Relaxed surfaces of CoPt2 (I41/amd)

Miller indices refer to the conventional cell with roughly a = 3.9 Å, c = 23.1 Å. A slab's termination, or an adsorbate's site, needn't be the most stable one. Unless it was free, the lattice is the bulk crystal's, which may come from another functional.

A (116) slab (20 Co and 40 Pt atoms, net moment 56 μB), relaxed in r2SCAN:
60
Lattice="5.4435 0 0 0 14.0907 0 0 0 23.1449" pbc="T T F"
Pt 0.748 6.575 7.141
Pt 3.434 6.628 7.147
Pt 4.695 13.621 7.141
Pt 2.009 13.673 7.147
Co 0.649 1.891 7.247
Pt 3.414 1.899 7.161
Pt 4.869 4.167 7.161
Co 2.085 4.256 7.197
Pt 2.03 8.945 7.161
Co 4.795 8.936 7.247
Pt 0.574 11.213 7.161
Co 3.358 11.301 7.197
Co 3.408 0.379 9.32
Pt 2.034 2.652 9.344
Co 4.753 2.664 9.312
Co 2.035 7.425 9.32
Co 0.691 9.71 9.312
Pt 3.41 9.698 9.344
Pt 0.674 0.352 9.395
Pt 3.413 5.012 9.364
Pt 0.689 5.063 9.42
Pt 4.77 7.398 9.395
Pt 2.031 12.058 9.364
Pt 4.754 12.108 9.42
Co 2.033 1.067 11.507
Pt 4.754 1.089 11.539
Pt 0.689 8.134 11.539
Co 3.41 8.112 11.507
Pt 0.683 3.433 11.553
Pt 3.404 3.508 11.592
Pt 2.033 5.852 11.606
Co 4.755 5.874 11.638
Pt 4.761 10.479 11.553
Pt 2.039 10.553 11.592
Co 0.688 12.919 11.638
Pt 3.411 12.898 11.606
Pt 3.411 1.878 13.725
Pt 3.395 6.589 13.75
Pt 2.033 8.924 13.725
Pt 2.048 13.634 13.75
Pt 0.691 1.929 13.781
Co 2.031 4.277 13.833
Pt 4.756 4.289 13.801
Co 0.686 6.562 13.825
Pt 4.753 8.974 13.781
Pt 0.688 11.334 13.801
Co 3.413 11.322 13.833
Co 4.757 13.607 13.825
Co 4.807 2.685 15.948
Co 3.37 5.051 15.898
Co 0.636 9.731 15.948
Co 2.073 12.096 15.898
Pt 0.713 0.313 15.998
Pt 3.47 0.366 16.004
Pt 2.147 2.774 15.984
Pt 0.692 5.042 15.984
Pt 1.974 7.411 16.004
Pt 4.731 7.359 15.998
Pt 3.296 9.819 15.984
Pt 4.751 12.087 15.984

A (114) slab (20 Co and 40 Pt atoms, net moment 55.6 μB), relaxed in r2SCAN:
60
Lattice="5.4435 0 0 2.7218 12.7086 0 0 0 26.0753" pbc="T T F"
Co 6.133 5.026 7.299
Pt 3.518 5.086 7.257
Pt 2.066 2.805 7.54
Pt 4.752 2.772 7.528
Pt 0.613 0.466 7.953
Co 3.395 0.521 8.005
Pt 4.758 10.966 8.372
Co 7.504 10.992 8.437
Pt 3.46 8.66 8.721
Pt 6.148 8.731 8.723
Pt 2.046 6.357 9.054
Co 4.798 6.381 9.053
Co 3.412 4.049 9.549
Pt 6.158 4.031 9.628
Pt 2.034 1.659 10.015
Pt 4.765 1.727 10.036
Co 3.409 12.074 10.357
Pt 6.131 12.056 10.401
Co 4.765 9.822 10.748
Pt 7.492 9.809 10.83
Pt 6.138 7.429 11.16
Pt 3.416 7.507 11.202
Co 2.05 5.137 11.535
Pt 4.772 5.138 11.58
Pt 3.404 2.903 12.028
Co 0.697 2.916 12.061
Pt 4.765 0.513 12.429
Pt 2.045 0.577 12.473
Pt 3.397 10.909 12.832
Co 6.12 10.884 12.795
Pt 4.769 8.679 13.243
Co 2.045 8.704 13.28
Pt 3.398 6.303 13.602
Pt 6.122 6.367 13.646
Pt 2.04 3.977 14.047
Co 4.746 3.964 14.015
Pt 0.671 1.742 14.495
Co 3.394 1.742 14.54
Pt 4.749 12.081 14.873
Pt 7.47 12.159 14.915
Pt 6.117 9.779 15.245
Co 3.401 9.766 15.327
Pt 2.035 7.532 15.675
Co 4.757 7.514 15.719
Pt 6.122 5.153 16.04
Pt 3.41 5.221 16.06
Pt 4.729 2.848 16.447
Co 2.032 2.831 16.526
Co 0.645 0.499 17.023
Pt 3.397 0.523 17.022
Pt 4.705 10.928 17.355
Pt 7.461 10.857 17.353
Co 6.105 8.596 17.639
Pt 3.407 8.622 17.704
Co 2.049 6.359 18.07
Pt 4.83 6.413 18.122
Pt 3.377 4.074 18.535
Pt 6.135 4.107 18.547
Pt 1.925 1.793 18.818
Co 4.754 1.854 18.776

A (118) slab (24 Co and 48 Pt atoms, net moment 67.7 μB), relaxed in r2SCAN with the first 28 atoms held:
72
Lattice="5.4435 0 0 2.7218 15.8242 0 0 0 25.743" pbc="T T F"
Pt 3.402 12.278 10.732
Co 6.124 12.273 10.727
Pt 7.485 14.602 11.06
Pt 4.763 14.659 11.114
Co 0.68 1.164 11.447
Pt 3.402 1.159 11.442
Co 2.041 3.424 11.715
Pt 4.763 3.43 11.72
Pt 6.124 5.754 12.048
Pt 3.402 5.81 12.101
Pt 2.041 8.135 12.43
Co 4.763 8.14 12.435
Co 3.402 10.4 12.702
Pt 6.124 10.406 12.707
Pt 4.763 12.73 13.036
Pt 7.485 12.786 13.089
Pt 3.402 15.11 13.417
Co 6.124 15.116 13.422
Pt 2.041 1.557 13.695
Co 4.763 1.552 13.69
Pt 3.402 3.882 14.023
Pt 0.68 3.938 14.077
Co 2.041 6.267 14.41
Pt 4.763 6.262 14.405
Pt 3.402 8.533 14.683
Co 6.124 8.528 14.677
Pt 2.041 10.857 15.011
Pt 4.763 10.913 15.064
Pt 2.038 2.664 7.252
Pt 4.739 2.663 7.253
Pt 3.388 4.942 7.514
Co 6.122 4.866 7.616
Pt 4.88 7.128 7.801
Co 2.075 7.203 7.847
Pt 3.428 9.548 8.147
Pt 6.177 9.498 8.124
Co 4.776 11.818 8.546
Pt 7.469 11.814 8.474
Pt 6.04 14.044 8.77
Co 3.378 14.145 8.83
Pt 2.013 0.576 9.007
Pt 4.753 0.623 9.065
Co 3.392 3.026 9.445
Pt 0.7 2.944 9.526
Pt 2.029 5.286 9.789
Co 4.757 5.321 9.753
Pt 3.416 7.615 10.09
Pt 6.138 7.687 10.165
Co 2.055 10.041 10.429
Pt 4.752 9.984 10.474
Co 3.419 13.235 15.421
Pt 6.133 13.24 15.378
Pt 7.488 15.516 15.643
Co 4.758 15.5 15.711
Pt 0.704 2.015 15.962
Pt 3.427 2.054 16
Pt 2.058 4.474 16.314
Co 4.763 4.41 16.383
Co 3.36 6.73 16.705
Pt 6.082 6.719 16.766
Pt 1.977 9.028 17.024
Pt 4.734 9.006 17.008
Pt 3.313 11.428 17.35
Co 6.096 11.355 17.304
Pt 4.758 13.671 17.648
Co 7.517 13.694 17.558
Pt 3.433 0.137 17.978
Pt 0.752 0.171 18.001
Co 2.085 2.506 18.242
Pt 4.875 2.505 18.318
Co 6.171 4.656 18.417
Pt 3.428 4.727 18.532

A (001) slab (4 Co and 8 Pt atoms, net moment 11.5 μB), relaxed in r2SCAN with the first 4 atoms held:
12
Lattice="3.8492 0 0 0 3.8492 0 0 0 23.7911" pbc="T T F"
Pt 0 0.962 10.939
Pt 1.925 2.887 10.862
Pt 1.925 0.962 12.852
Co 0 2.887 12.859
Pt 1.925 2.887 7.104
Co 0 0.962 7.212
Pt 1.925 0.962 8.932
Co 0 2.887 8.908
Pt 0 0.962 14.668
Co 1.925 2.887 14.779
Pt 1.925 0.962 16.582
Pt 0 2.887 16.608
